Relaxed structures from a DFT study of F on Ge's site in GeSi3 (P-4m2)

They can include metastable forms and reference structures, such as a clean host or a free molecule. Learned potentials proposed many of the starting structures, and made any amorphous part.

A periodic cell (FGe23Si72, charge -1, atomic moments summing to 0.9 μB), relaxed in r2SCAN:
96
Lattice="7.7711 0 -10.9852 3.8855 11.6566 -5.4926 7.7711 3.8855 10.9852" pbc="T T T"
Si 9.721 9.712 -13.74
Si 9.705 7.773 -12.386
Si 9.713 11.66 -12.384
Si 13.587 11.658 -12.385
Ge 7.776 3.873 -10.983
Ge 7.768 7.759 -10.98
Ge 11.647 7.778 -10.979
Ge 7.769 11.642 -10.98
Ge 11.65 11.667 -10.97
F 7.724 0.642 -10.086
Si 7.77 5.816 -9.574
Si 11.654 5.826 -9.584
Si 7.749 9.699 -9.578
Si 11.642 9.721 -9.57
Si 15.552 13.587 -9.58
Si 7.766 2.114 -9.365
Si 9.765 1.999 -8.158
Si 5.824 5.835 -8.234
Si 9.715 5.838 -8.229
Si 9.689 9.726 -8.232
Si 13.594 9.719 -8.24
Si 5.772 2.01 -8.15
Si 5.823 7.783 -6.91
Si 9.706 7.781 -6.892
Si 13.594 7.773 -6.905
Si 5.528 11.617 -6.869
Si 9.635 11.66 -6.871
Si 13.582 11.659 -6.89
Si 5.8 3.937 -6.832
Si 9.736 3.93 -6.836
Ge 7.769 3.898 -5.461
Ge 11.683 3.899 -5.458
Ge 7.758 7.773 -5.489
Ge 11.655 7.765 -5.493
Ge 7.597 11.655 -5.548
Ge 11.618 11.651 -5.497
Ge 15.545 11.66 -5.502
Si 3.861 1.923 -4.073
Si 7.77 1.948 -4.063
Si 3.871 5.823 -4.076
Si 7.775 5.839 -4.066
Si 11.693 5.837 -4.062
Si 3.883 9.618 -4.073
Si 7.745 9.732 -4.11
Si 11.655 9.708 -4.092
Si 15.545 9.706 -4.11
Si 11.659 13.592 -4.092
Si 15.562 13.617 -4.113
Si 5.813 9.716 -2.756
Si 9.696 9.711 -2.769
Si 13.609 9.695 -2.756
Si 9.7 13.59 -2.767
Si 13.616 13.597 -2.764
Si 5.81 1.937 -2.736
Si 9.729 1.951 -2.734
Si 5.821 5.838 -2.735
Si 9.735 5.826 -2.739
Si 13.637 5.777 -2.727
Si 17.473 9.709 -2.739
Si 13.889 3.839 -1.396
Si 1.942 3.856 -1.417
Si 5.843 3.887 -1.398
Si 9.794 3.891 -1.381
Si 13.61 7.745 -1.414
Si 5.825 7.784 -1.393
Si 9.715 7.774 -1.408
Si 9.706 11.647 -1.422
Si 13.612 11.644 -1.423
Ge 11.832 3.881 -0.059
Ge 3.885 3.883 -0.005
Ge 7.81 3.876 -0.008
Ge 7.775 7.763 0.004
Ge 11.666 7.767 -0.008
Ge 7.767 11.65 -0.009
Ge 11.659 11.646 -0.035
Si 3.864 1.928 1.383
Si 7.778 5.814 1.401
Si 11.681 5.81 1.381
Si 7.77 9.709 1.4
Si 11.665 9.713 1.386
Si 11.657 13.571 1.373
Si 5.829 5.825 2.741
Si 9.733 5.813 2.727
Si 9.721 9.707 2.731
Si 9.729 13.607 2.73
Si 13.578 13.62 2.742
Si 5.825 3.877 4.079
Si 9.718 3.877 4.081
Si 9.723 7.761 4.071
Si 9.71 11.654 4.062
Ge 7.772 3.876 5.481
Ge 7.776 7.763 5.468
Ge 11.627 7.763 5.529
Ge 11.648 11.626 5.47
Si 7.776 5.831 6.877
Si 9.69 5.767 8.256

A periodic cell (FGe23Si72, atomic moments summing to 0.4 μB), relaxed in r2SCAN:
96
Lattice="7.7711 0 -10.9852 3.8855 11.6566 -5.4926 7.7711 3.8855 10.9852" pbc="T T T"
Si 9.723 9.752 -13.719
Si 9.721 7.769 -12.405
Si 13.62 11.643 -12.346
Si 9.674 11.652 -12.338
Ge 11.65 7.772 -10.988
Ge 11.648 11.653 -10.972
Ge 7.76 3.638 -10.945
Si 7.756 5.709 -9.6
Si 11.65 5.821 -9.592
Si 7.75 9.673 -9.596
Si 11.652 9.709 -9.577
Si 15.489 13.586 -9.636
Si 7.79 1.562 -9.518
Si 9.696 5.808 -8.261
Si 9.692 9.715 -8.254
Si 5.834 1.895 -8.226
Si 9.721 1.894 -8.223
Si 13.602 9.715 -8.238
Si 13.586 13.594 -8.241
Si 5.951 11.65 -6.958
Si 5.838 3.876 -6.916
Si 9.684 3.87 -6.92
Si 5.81 7.788 -6.889
Si 9.68 7.768 -6.927
Si 13.596 7.769 -6.905
Si 9.729 11.65 -6.894
Si 13.613 11.655 -6.893
Ge 3.896 3.948 -5.502
Ge 7.76 3.881 -5.493
Ge 11.631 3.878 -5.533
Ge 7.758 7.778 -5.493
Ge 11.627 7.779 -5.538
Ge 3.885 8.017 -5.456
Ge 11.675 11.649 -5.494
Ge 7.8 11.65 -5.478
Ge 15.555 11.662 -5.493
Si 11.593 5.837 -4.155
Si 7.754 1.942 -4.083
Si 3.871 1.982 -4.09
Si 7.752 5.83 -4.096
Si 3.876 5.944 -4.105
Si 7.777 9.713 -4.076
Si 11.663 9.697 -4.098
Si 15.54 9.71 -4.096
Si 11.662 13.597 -4.1
Si 15.558 13.605 -4.091
Si 3.903 10.091 -4.032
Si 9.694 5.832 -2.756
Si 5.812 5.85 -2.752
Si 13.532 5.87 -2.843
Si 9.721 13.595 -2.751
Si 13.608 13.603 -2.756
Si 5.81 1.942 -2.742
Si 5.831 9.746 -2.734
Si 9.727 9.707 -2.747
Si 13.606 9.693 -2.743
Si 17.479 9.708 -2.749
Si 13.435 3.886 -1.611
Si 1.92 3.863 -1.388
Si 5.813 3.894 -1.412
Si 9.707 3.887 -1.416
Si 13.606 7.734 -1.401
Si 5.822 7.785 -1.401
Si 9.72 7.768 -1.402
Si 13.605 11.649 -1.422
Si 9.722 11.651 -1.407
F 14.916 3.855 -0.883
Ge 3.875 3.873 0
Ge 7.763 3.889 -0.01
Ge 11.659 3.886 -0.009
Ge 7.777 7.777 -0.001
Ge 11.663 7.763 0.001
Ge 7.784 11.63 0.004
Ge 11.669 11.649 -0.01
Ge 15.544 11.586 -0.018
Si 3.888 1.933 1.41
Si 7.771 5.828 1.397
Si 11.667 5.821 1.404
Si 7.786 9.708 1.421
Si 11.653 9.71 1.401
Si 11.644 13.597 1.385
Si 5.824 5.827 2.737
Si 9.719 5.825 2.743
Si 13.59 9.711 2.747
Si 9.649 13.561 2.657
Si 13.589 13.592 2.735
Si 9.729 9.727 2.769
Si 5.821 3.883 4.077
Si 9.713 3.884 4.089
Si 9.722 7.773 4.086
Si 9.728 11.694 4.096
Ge 7.762 3.884 5.478
Ge 11.627 3.886 5.529
Ge 7.774 7.77 5.482
Si 7.76 5.824 6.88
Si 9.703 5.831 8.234

A periodic cell (FGe11Si36, charge +1), relaxed in r2SCAN:
48
Lattice="-3.8855 -7.7711 -5.4926 3.8855 -7.7711 5.4926 -7.7711 3.8855 5.4926" pbc="T T T"
Si -3.891 -6.065 -3.976
Si -1.955 -9.673 -2.665
Si -5.824 -5.829 -2.672
Si -1.943 -5.824 -2.675
Si -1.918 -11.654 -1.349
Si -5.868 -7.748 -1.321
Si -1.917 -7.748 -1.323
Si -5.915 -3.868 -1.344
Si -2 -3.859 -1.333
Ge 0.032 -11.833 0.047
Ge -3.861 -11.654 0.035
Ge -7.823 -7.726 0.033
Ge -3.889 -7.741 0.037
Ge -7.935 -3.88 0.041
Ge -0.035 -3.684 0.047
Ge 0.023 -7.755 0.06
Ge -3.955 -3.864 0.073
Si 0.007 -9.775 1.432
Si -3.846 -9.698 1.409
Si 0 -5.746 1.434
Si -7.801 -1.928 1.432
Si -7.819 -5.812 1.453
Si -3.899 -5.82 1.459
Si -3.887 -1.928 1.473
Si -0.02 -1.67 1.513
Si -5.818 -9.661 2.698
Si -1.925 -9.721 2.782
Si -5.858 -5.818 2.783
Si -1.929 -5.8 2.78
Si -5.862 -1.923 2.782
Si -1.952 -1.905 2.827
Si -5.904 -11.652 3.928
Si 1.962 -7.77 3.944
Si -5.808 -7.782 4.105
Si -1.843 -7.765 4.093
Si -5.832 -3.874 4.113
Si -1.917 -3.875 4.131
Si -5.876 0.03 4.117
Ge -3.831 -7.793 5.482
Ge 0.138 -7.776 5.545
Ge -3.881 -3.876 5.5
Si -3.866 -5.85 6.856
Si 0.055 -5.819 6.917
Si -3.882 -1.917 6.867
Si -5.792 -5.894 8.215
Si -1.928 -5.872 8.187
Si -5.798 -1.866 8.221
F -3.766 -3.907 9.858

A periodic cell (FGe23Si72, charge +1), relaxed in r2SCAN:
96
Lattice="7.7711 0 -10.9852 3.8855 11.6566 -5.4926 7.7711 3.8855 10.9852" pbc="T T T"
Si 9.706 9.749 -13.704
Si 9.731 7.772 -12.392
Si 9.683 11.667 -12.341
Si 13.622 11.664 -12.333
Ge 7.768 3.713 -10.974
Ge 11.649 7.772 -10.973
Ge 11.65 11.659 -10.97
Si 7.766 5.741 -9.596
Si 11.651 5.826 -9.578
Si 7.78 9.682 -9.605
Si 11.646 9.722 -9.57
Si 15.537 13.608 -9.576
Si 7.759 1.688 -9.537
Si 5.831 1.92 -8.218
Si 9.697 1.905 -8.228
Si 5.83 5.824 -8.238
Si 9.7 5.803 -8.247
Si 9.695 9.701 -8.237
Si 13.593 9.716 -8.243
Si 13.603 13.594 -8.229
Si 5.755 11.654 -7.074
Si 5.84 3.886 -6.895
Si 9.685 3.873 -6.896
Si 5.801 7.773 -6.876
Si 9.693 7.758 -6.899
Si 13.593 7.773 -6.912
Si 9.612 11.648 -6.89
Si 13.567 11.655 -6.889
Ge 3.893 3.93 -5.494
Ge 7.763 3.885 -5.477
Ge 11.641 3.868 -5.51
Ge 7.756 7.769 -5.494
Ge 11.65 7.769 -5.512
Ge 11.599 11.647 -5.498
Ge 7.611 11.652 -5.49
Ge 15.524 11.659 -5.494
Ge 3.869 7.941 -5.448
Si 7.766 1.947 -4.069
Si 3.905 1.97 -4.095
Si 7.766 5.836 -4.081
Si 11.638 5.821 -4.114
Si 3.89 5.903 -4.081
Si 7.735 9.712 -4.087
Si 11.64 9.706 -4.094
Si 15.548 9.712 -4.099
Si 11.65 13.599 -4.1
Si 15.558 13.6 -4.085
Si 3.876 9.962 -4.014
Si 13.616 5.862 -2.805
Si 9.694 9.707 -2.762
Si 13.603 9.694 -2.768
Si 9.703 13.59 -2.767
Si 13.6 13.596 -2.765
Si 5.822 1.94 -2.729
Si 5.828 5.842 -2.736
Si 9.721 5.826 -2.749
Si 5.823 9.747 -2.714
Si 17.484 9.721 -2.75
Si 13.612 3.883 -1.551
Si 1.94 3.882 -1.393
Si 5.846 3.892 -1.395
Si 9.779 3.888 -1.407
Si 5.814 7.784 -1.387
Si 9.707 7.772 -1.406
Si 13.607 7.759 -1.402
Si 13.612 11.642 -1.436
Si 9.711 11.651 -1.421
Ge 3.89 3.883 0
Ge 7.81 3.891 0.001
Ge 11.768 3.889 0.019
Ge 7.774 7.785 0.004
Ge 11.656 7.77 -0.012
Ge 11.667 11.634 -0.049
Ge 15.547 11.606 -0.031
Ge 7.801 11.653 0.02
Si 11.665 13.577 1.346
Si 3.856 1.943 1.404
Si 7.778 5.837 1.404
Si 11.678 5.842 1.406
Si 7.784 9.725 1.424
Si 11.672 9.72 1.389
Si 5.827 5.822 2.736
Si 9.729 5.827 2.737
Si 9.74 9.717 2.744
Si 9.742 13.549 2.706
Si 13.6 13.54 2.69
Si 5.814 3.878 4.076
Si 9.714 3.884 4.076
Si 9.734 7.78 4.079
Si 9.714 11.661 4.11
Ge 7.775 7.791 5.448
Ge 7.766 3.88 5.462
Ge 11.632 3.884 5.511
Si 7.777 5.851 6.834
Si 9.709 5.88 8.181
F 7.898 3.863 9.837

A periodic cell (FGe23Si72, charge -1, atomic moments summing to 0.9 μB), relaxed in r2SCAN:
96
Lattice="7.7711 0 -10.9852 3.8855 11.6566 -5.4926 7.7711 3.8855 10.9852" pbc="T T T"
Si 9.717 9.71 -13.736
Si 9.695 7.774 -12.384
Si 9.709 11.661 -12.38
Si 13.591 11.661 -12.389
Ge 7.763 7.755 -10.975
Ge 11.641 7.775 -10.988
Ge 11.653 11.665 -10.979
F 7.745 0.582 -10.015
Si 7.768 5.803 -9.573
Si 11.649 5.831 -9.586
Si 7.75 9.698 -9.57
Si 11.639 9.723 -9.577
Si 15.556 13.591 -9.572
Si 7.769 2.097 -9.371
Si 5.776 2.006 -8.155
Si 9.763 2.006 -8.158
Si 9.713 5.835 -8.228
Si 9.692 9.724 -8.232
Si 13.59 9.714 -8.248
Si 5.82 7.783 -6.912
Si 9.704 7.783 -6.886
Si 13.591 7.773 -6.906
Si 5.52 11.628 -6.873
Si 9.631 11.662 -6.869
Si 13.584 11.658 -6.893
Si 5.792 3.933 -6.834
Si 9.734 3.935 -6.827
Ge 7.761 3.9 -5.464
Ge 11.678 3.9 -5.452
Ge 7.754 7.778 -5.492
Ge 11.655 7.764 -5.492
Ge 7.59 11.656 -5.55
Ge 11.619 11.653 -5.505
Ge 15.543 11.661 -5.5
Ge 3.855 3.871 -5.45
Si 3.862 1.917 -4.069
Si 7.765 1.95 -4.068
Si 3.87 5.819 -4.074
Si 7.775 5.847 -4.067
Si 11.684 5.843 -4.057
Si 3.876 9.609 -4.066
Si 7.742 9.739 -4.107
Si 11.647 9.716 -4.094
Si 15.543 9.713 -4.104
Si 11.659 13.6 -4.096
Si 15.565 13.624 -4.113
Si 5.808 9.711 -2.758
Si 9.693 9.712 -2.767
Si 13.603 9.689 -2.761
Si 9.703 13.591 -2.769
Si 13.617 13.59 -2.772
Si 5.812 1.936 -2.736
Si 9.724 1.948 -2.74
Si 5.822 5.837 -2.738
Si 9.729 5.826 -2.733
Si 13.636 5.774 -2.738
Si 17.475 9.71 -2.742
Si 1.945 3.855 -1.425
Si 5.836 3.89 -1.395
Si 9.791 3.888 -1.379
Si 13.895 3.853 -1.385
Si 13.608 7.74 -1.419
Si 5.823 7.787 -1.392
Si 9.711 7.78 -1.401
Si 13.611 11.641 -1.424
Si 9.705 11.651 -1.418
Ge 11.831 3.886 -0.056
Ge 3.878 3.88 -0.005
Ge 7.807 3.885 -0.01
Ge 15.548 7.74 -0.012
Ge 7.768 7.762 0.003
Ge 11.667 7.769 -0.01
Ge 7.766 11.65 -0.007
Ge 11.659 11.649 -0.037
Ge 15.537 15.517 0.005
Si 3.863 1.93 1.388
Si 7.781 5.824 1.41
Si 11.68 5.82 1.386
Si 7.771 9.712 1.403
Si 11.658 9.72 1.388
Si 11.655 13.577 1.376
Si 5.824 5.821 2.737
Si 9.735 5.808 2.735
Si 9.718 9.71 2.734
Si 13.59 9.716 2.748
Si 9.732 13.61 2.737
Si 13.575 13.622 2.741
Si 5.819 3.88 4.085
Si 9.716 3.869 4.083
Si 9.725 7.767 4.074
Si 9.711 11.659 4.07
Ge 7.769 3.879 5.48
Ge 7.773 7.775 5.459
Ge 11.649 11.618 5.474
Si 7.771 5.848 6.866
Si 9.684 5.767 8.239

A periodic cell (FGe23Si72, charge -1, atomic moments summing to 0.9 μB), relaxed in r2SCAN:
96
Lattice="7.7711 0 -10.9852 3.8855 11.6566 -5.4926 7.7711 3.8855 10.9852" pbc="T T T"
Si 9.704 7.776 -12.398
Si 9.707 11.659 -12.379
Si 13.59 11.662 -12.391
Ge 7.776 3.91 -10.98
Ge 11.644 7.78 -10.991
Ge 11.653 11.668 -10.981
F 7.85 0.729 -10.223
Si 7.771 5.849 -9.573
Si 11.65 5.837 -9.587
Si 7.759 9.709 -9.579
Si 11.64 9.726 -9.578
Si 15.552 13.593 -9.58
Si 7.783 2.135 -9.385
Si 5.786 1.984 -8.178
Si 9.761 2.011 -8.152
Si 9.715 5.846 -8.228
Si 9.696 9.729 -8.231
Si 13.592 9.716 -8.248
Si 5.805 3.922 -6.857
Si 5.819 7.782 -6.911
Si 9.708 7.789 -6.882
Si 13.594 7.776 -6.904
Si 5.573 11.615 -6.9
Si 9.639 11.668 -6.869
Si 13.585 11.66 -6.894
Si 9.736 3.944 -6.826
Ge 7.762 3.903 -5.467
Ge 11.68 3.908 -5.451
Ge 7.754 7.78 -5.494
Ge 11.659 7.769 -5.488
Ge 7.605 11.657 -5.548
Ge 11.623 11.657 -5.503
Ge 15.542 11.665 -5.501
Si 3.861 1.935 -4.069
Si 7.764 1.953 -4.07
Si 3.875 5.826 -4.088
Si 11.69 5.848 -4.05
Si 7.775 5.85 -4.069
Si 3.869 9.651 -4.088
Si 7.74 9.74 -4.107
Si 11.65 9.721 -4.091
Si 15.544 9.716 -4.106
Si 11.655 13.605 -4.096
Si 15.56 13.627 -4.112
Si 5.798 9.719 -2.769
Si 9.691 9.713 -2.769
Si 13.605 9.692 -2.76
Si 13.613 13.594 -2.772
Si 17.49 13.602 -2.758
Si 5.811 1.942 -2.737
Si 9.722 1.949 -2.743
Si 5.82 5.841 -2.743
Si 9.729 5.829 -2.735
Si 13.638 5.772 -2.721
Si 13.869 3.837 -1.379
Si 1.939 3.865 -1.417
Si 5.832 3.895 -1.396
Si 9.78 3.89 -1.383
Si 13.612 7.747 -1.41
Si 5.821 7.793 -1.401
Si 9.712 7.783 -1.402
Si 13.61 11.646 -1.425
Si 9.705 11.652 -1.419
Ge 11.813 3.884 -0.061
Ge 3.876 3.886 -0.005
Ge 7.8 3.889 -0.011
Ge 7.766 7.767 -0.002
Ge 11.666 7.77 -0.01
Ge 7.764 11.652 -0.011
Ge 11.66 11.652 -0.037
Ge 15.544 11.665 -0.005
Ge 15.534 15.533 0.007
Si 3.859 1.935 1.389
Si 7.778 5.83 1.405
Si 11.676 5.817 1.381
Si 7.77 9.715 1.4
Si 11.656 9.721 1.386
Si 11.652 13.58 1.376
Si 5.815 1.936 2.724
Si 5.825 5.825 2.737
Si 9.732 5.811 2.731
Si 9.717 9.713 2.733
Si 13.591 9.72 2.743
Si 9.723 13.607 2.732
Si 13.586 13.608 2.725
Si 5.82 3.883 4.084
Si 9.716 3.875 4.082
Si 9.723 7.769 4.072
Si 9.708 11.66 4.07
Ge 7.77 3.882 5.481
Ge 7.775 7.773 5.464
Ge 11.635 7.762 5.517
Ge 11.646 11.638 5.474
Si 7.769 5.846 6.875
Si 9.684 5.778 8.244
Si 9.709 9.71 8.234

A periodic cell (FGe11Si36, charge -1, atomic moments summing to 0.8 μB), relaxed in r2SCAN:
48
Lattice="-3.8855 -7.7711 -5.4926 3.8855 -7.7711 5.4926 -7.7711 3.8855 5.4926" pbc="T T T"
Si -1.967 -9.736 -2.744
Si -1.934 -5.806 -2.699
Si -5.903 -5.733 -2.639
Si -1.948 -11.682 -1.396
Si -1.95 -7.784 -1.403
Si -5.843 -7.742 -1.391
Si -1.972 -3.857 -1.381
Si -5.925 -3.813 -1.311
Ge -3.886 -11.638 0.02
Ge 0 -11.65 0
Ge -3.892 -7.76 0.014
Ge -0.003 -7.757 0.006
Ge -7.948 -3.87 -0.012
Ge -3.917 -3.859 0.031
F -0.293 -14.757 0.696
Si -3.908 -9.696 1.428
Si -0.015 -9.711 1.392
Si -7.805 -5.821 1.39
Si -3.888 -5.815 1.412
Si 0.004 -5.808 1.4
Si -0.007 -1.982 1.421
Si -7.808 -1.941 1.395
Si -3.874 -1.912 1.404
Si -0.054 -13.423 1.588
Si -5.852 -5.843 2.735
Si -5.843 -1.944 2.725
Si -5.849 -9.774 2.769
Si -1.951 -9.689 2.766
Si 1.939 -5.861 2.757
Si -1.937 -5.801 2.756
Si -1.935 -1.917 2.753
Si 2.062 -7.828 4.036
Si -5.849 0.01 4.046
Si -6.068 -11.706 4.104
Si -5.833 -7.802 4.068
Si -1.89 -7.749 4.1
Si -5.835 -3.893 4.073
Si -1.948 -3.859 4.103
Ge -3.878 -7.781 5.466
Ge 0.123 -7.765 5.45
Ge -3.901 -3.886 5.502
Ge -7.78 0.027 5.478
Ge -3.918 -0.002 5.487
Si -3.893 -5.856 6.871
Si 0.001 -5.832 6.881
Si -3.894 -1.933 6.897
Si -5.84 -5.849 8.203
Si -1.945 -5.807 8.217

A periodic cell (FGe23Si72, charge -1, atomic moments summing to 0.9 μB), relaxed in r2SCAN:
96
Lattice="7.7711 0 -10.9852 3.8855 11.6566 -5.4926 7.7711 3.8855 10.9852" pbc="T T T"
Si 9.738 9.722 -13.75
Si 9.708 5.827 -13.723
Si 9.703 7.784 -12.392
Si 13.584 11.637 -12.397
Si 9.706 11.661 -12.375
Ge 7.774 3.916 -10.979
Ge 11.647 7.77 -10.991
Ge 11.652 11.658 -10.979
F 7.512 0.774 -10.281
Si 11.649 5.827 -9.585
Si 7.767 5.852 -9.574
Si 7.751 9.713 -9.571
Si 11.643 9.715 -9.577
Si 15.538 13.576 -9.591
Si 7.731 2.126 -9.406
Si 9.736 1.953 -8.204
Si 9.711 5.833 -8.232
Si 9.696 9.716 -8.235
Si 13.593 9.707 -8.244
Si 13.605 13.597 -8.232
Si 5.775 2.012 -8.138
Si 9.714 3.903 -6.866
Si 5.822 7.784 -6.905
Si 9.704 7.778 -6.886
Si 13.595 7.768 -6.899
Si 9.66 11.654 -6.872
Si 13.593 11.651 -6.891
Si 5.789 3.939 -6.827
Si 5.575 11.609 -6.837
Ge 7.763 3.894 -5.469
Ge 11.659 3.886 -5.473
Ge 7.757 7.773 -5.489
Ge 11.654 7.762 -5.495
Ge 7.639 11.64 -5.549
Ge 11.635 11.648 -5.502
Ge 15.545 11.657 -5.495
Ge 3.851 3.884 -5.445
Si 3.856 1.931 -4.058
Si 7.764 1.945 -4.07
Si 3.869 5.834 -4.076
Si 7.776 5.84 -4.068
Si 11.673 5.835 -4.069
Si 3.89 9.677 -4.111
Si 7.752 9.731 -4.099
Si 11.652 9.711 -4.09
Si 15.547 9.709 -4.099
Si 11.656 13.594 -4.094
Si 15.565 13.615 -4.101
Si 5.803 9.699 -2.771
Si 9.7 9.705 -2.761
Si 13.604 9.687 -2.758
Si 9.702 13.584 -2.765
Si 13.612 13.587 -2.767
Si 5.813 1.932 -2.735
Si 5.82 5.828 -2.74
Si 9.728 5.821 -2.732
Si 13.624 5.781 -2.741
Si 13.748 3.829 -1.439
Si 1.937 3.86 -1.413
Si 5.826 3.884 -1.395
Si 9.767 3.883 -1.379
Si 13.606 7.744 -1.407
Si 5.827 7.779 -1.399
Si 9.715 7.773 -1.396
Si 9.708 11.646 -1.413
Si 13.607 11.641 -1.42
Ge 3.873 3.875 -0.001
Ge 7.79 3.878 -0.007
Ge 11.778 3.881 -0.038
Ge 7.769 7.756 0.003
Ge 11.665 7.765 -0.001
Ge 7.757 11.637 -0.019
Ge 11.66 11.65 -0.026
Ge 15.538 11.673 0
Ge 15.533 15.533 0.011
Si 3.869 1.917 1.383
Si 7.777 5.82 1.41
Si 11.678 5.82 1.4
Si 7.769 9.707 1.402
Si 11.658 9.718 1.394
Si 11.661 13.581 1.387
Si 5.824 5.819 2.741
Si 9.728 5.807 2.74
Si 9.715 9.705 2.737
Si 9.711 13.577 2.713
Si 13.591 9.723 2.752
Si 13.587 13.623 2.752
Si 5.815 3.874 4.084
Si 9.713 3.869 4.088
Si 9.72 7.764 4.081
Si 9.711 11.65 4.076
Ge 7.764 3.876 5.485
Ge 7.774 7.762 5.476
Ge 11.65 11.641 5.48
Si 7.778 5.832 6.887
Si 9.685 5.756 8.271

A periodic cell (FGe23Si72, atomic moments summing to 0.4 μB), relaxed in r2SCAN:
96
Lattice="7.7711 0 -10.9852 3.8855 11.6566 -5.4926 7.7711 3.8855 10.9852" pbc="T T T"
Si 9.72 9.718 -13.712
Si 9.7 7.782 -12.361
Si 9.718 11.676 -12.374
Si 13.601 11.67 -12.374
Ge 7.788 3.907 -10.975
Ge 11.648 7.784 -10.971
Ge 7.766 11.648 -10.98
Ge 11.659 11.676 -10.969
F 7.679 0.692 -10.183
Si 7.773 5.838 -9.558
Si 11.654 5.834 -9.582
Si 7.747 9.718 -9.567
Si 11.633 9.733 -9.572
Si 15.566 13.605 -9.578
Si 7.767 2.131 -9.375
Si 13.591 9.731 -8.258
Si 9.759 2.002 -8.159
Si 9.72 5.841 -8.219
Si 9.684 9.731 -8.221
Si 5.787 2.021 -8.143
Si 5.344 11.629 -6.981
Si 5.815 7.776 -6.906
Si 9.711 7.784 -6.881
Si 13.597 7.783 -6.934
Si 9.552 11.666 -6.872
Si 13.563 11.664 -6.901
Si 5.798 3.941 -6.82
Si 9.722 3.932 -6.831
Ge 11.686 3.902 -5.471
Ge 7.756 7.773 -5.491
Ge 11.677 7.768 -5.497
Ge 7.455 11.655 -5.543
Ge 11.577 11.658 -5.512
Ge 15.536 11.671 -5.515
Ge 7.762 3.909 -5.449
Si 3.866 1.923 -4.069
Si 7.771 1.954 -4.061
Si 3.874 5.83 -4.06
Si 7.784 5.847 -4.057
Si 11.702 5.833 -4.068
Si 7.725 9.731 -4.115
Si 11.654 9.716 -4.106
Si 15.562 9.714 -4.131
Si 11.664 13.6 -4.111
Si 15.596 13.622 -4.124
Si 3.889 9.595 -4.022
Si 13.686 5.825 -2.769
Si 9.693 9.72 -2.788
Si 13.623 9.704 -2.788
Si 13.63 13.607 -2.794
Si 5.811 1.946 -2.728
Si 9.74 1.957 -2.739
Si 5.832 5.841 -2.726
Si 9.754 5.832 -2.737
Si 5.827 9.714 -2.726
Si 17.471 9.729 -2.732
Si 14.084 3.86 -1.496
Si 13.633 11.65 -1.459
Si 1.951 3.878 -1.414
Si 5.875 3.892 -1.391
Si 9.886 3.894 -1.39
Si 5.83 7.78 -1.377
Si 9.722 7.786 -1.418
Si 13.633 7.769 -1.424
Si 9.708 11.653 -1.448
Ge 11.981 3.888 -0.058
Ge 11.674 11.625 -0.092
Ge 3.902 3.893 -0.004
Ge 7.872 3.889 -0.015
Ge 7.788 7.771 0.002
Ge 11.681 7.776 -0.029
Ge 7.791 11.662 -0.006
Ge 15.521 11.66 0.017
Si 11.664 13.543 1.302
Si 3.844 1.932 1.373
Si 7.803 5.825 1.396
Si 11.722 5.824 1.366
Si 7.778 9.718 1.396
Si 11.675 9.719 1.366
Si 5.814 1.94 2.702
Si 5.84 5.827 2.723
Si 9.762 5.811 2.709
Si 9.736 9.719 2.714
Si 9.78 13.589 2.701
Si 13.538 13.589 2.714
Si 13.589 9.721 2.752
Si 9.749 7.771 4.041
Si 5.824 3.882 4.061
Si 9.73 3.878 4.062
Si 9.716 11.656 4.06
Ge 7.789 7.798 5.41
Ge 7.778 3.879 5.452
Ge 11.62 7.774 5.539
Ge 11.646 11.631 5.482
Si 7.785 5.872 6.801
Si 9.655 5.815 8.219

A periodic cell (FGe11Si36, atomic moments summing to 0.4 μB), relaxed in r2SCAN:
48
Lattice="-3.8855 -7.7711 -5.4926 3.8855 -7.7711 5.4926 -7.7711 3.8855 5.4926" pbc="T T T"
Si -5.7 -5.937 -2.934
Si -5.807 -7.799 -1.467
Si -1.953 -7.779 -1.453
Si -5.794 -3.969 -1.517
Si -1.974 -3.904 -1.475
Si -1.943 -11.668 -1.43
Ge -7.775 -3.876 -0.073
Ge -3.886 -7.781 -0.029
Ge -7.756 -7.744 -0.048
Ge -3.89 -3.904 -0.046
F -0.282 -0.739 0.664
Si 0.183 -13.728 1.095
Si -7.704 -1.93 1.349
Si -3.88 -9.719 1.379
Si 0.004 -9.738 1.361
Si -0.012 -5.861 1.364
Si -7.768 -5.805 1.351
Si -3.872 -5.831 1.361
Si -3.863 -1.958 1.363
Si -0.063 -2.155 1.517
Si -9.677 -1.981 2.644
Si -1.929 -9.751 2.712
Si 1.927 -9.714 2.727
Si -5.822 -9.65 2.738
Si -1.94 -5.863 2.732
Si -9.705 -5.85 2.721
Si -5.815 -5.751 2.691
Si -5.792 -1.88 2.716
Si -1.999 -2.055 2.813
Si -5.79 -7.68 4.021
Si 1.899 -7.721 4.014
Si -1.92 -7.805 4.068
Si -1.97 -3.97 4.139
Si -5.814 -3.83 4.058
Si -5.834 0.065 4.069
Si -6.024 -11.415 4.292
Ge -7.733 -7.784 5.407
Ge -7.773 -3.91 5.44
Ge -7.802 -0.053 5.433
Ge -3.865 -7.741 5.472
Ge 0.009 -7.747 5.51
Ge -3.908 -3.889 5.52
Ge 0.009 -3.905 5.497
Si -3.889 -5.814 6.919
Si -3.867 -1.905 6.859
Si -0.033 -5.793 6.958
Si -5.832 -1.917 8.175
Si -2.018 -5.675 8.364
